Relaxed surfaces of BiLuO4 (Cmmm)

Miller indices refer to the conventional cell with roughly a = 6.9 Å, b = 7.0 Å, c = 3.4 Å. A slab's termination, or an adsorbate's site, needn't be the most stable one. Unless it was free, the lattice is the bulk crystal's, which may come from another functional.

A (010) slab (4 Bi, 4 Lu and 16 O atoms), relaxed in r2SCAN+rVV10:
24
Lattice="3.3589 0 0 0 6.8772 0 0 0 28.6678" pbc="T T F"
O 1.679 0 7.512
Bi 0 0 8.776
O 0 2.092 8.885
O 0 4.785 8.885
Lu 1.679 3.439 9.174
O 1.679 0 10.227
O 1.679 3.439 11.293
Lu 1.679 0 12.398
O 0 1.395 12.562
O 0 5.483 12.562
Bi 0 3.439 12.678
O 1.679 3.439 13.998
O 1.679 0 14.67
Bi 0 0 15.99
O 0 2.044 16.106
O 0 4.833 16.106
Lu 1.679 3.439 16.27
O 1.679 0 17.375
O 1.679 3.439 18.441
Lu 1.679 0 19.494
O 0 1.346 19.783
O 0 5.531 19.783
Bi 0 3.439 19.892
O 1.679 3.439 21.156

A (010) slab (6 Bi, 6 Lu and 24 O atoms), relaxed in r2SCAN+rVV10 with the first 12 atoms held:
36
Lattice="3.3589 0 0 0 6.8772 0 0 0 35.8159" pbc="T T F"
O 1.679 0 14.768
Bi 0 0 16.121
O 0 2.049 16.121
Lu 1.679 3.439 16.121
O 0 4.828 16.121
O 1.679 0 17.474
O 1.679 3.439 18.342
Lu 1.679 0 19.695
O 0 1.39 19.695
Bi 0 3.439 19.695
O 0 5.488 19.695
O 1.679 3.439 21.048
O 1.679 0 7.573
Bi 0 0 8.838
O 0 2.092 8.89
O 0 4.785 8.89
Lu 1.679 3.439 9.121
O 1.679 0 10.292
O 1.679 3.439 11.236
Lu 1.679 0 12.488
O 0 1.4 12.561
Bi 0 3.439 12.601
O 0 5.477 12.561
O 1.679 3.439 13.919
O 1.679 0 21.897
Bi 0 0 23.215
O 0 2.039 23.255
Lu 1.679 3.439 23.327
O 0 4.838 23.255
O 1.679 0 24.58
O 1.679 3.439 25.524
Lu 1.679 0 26.695
O 0 1.346 26.926
O 0 5.531 26.926
Bi 0 3.439 26.978
O 1.679 3.439 28.242
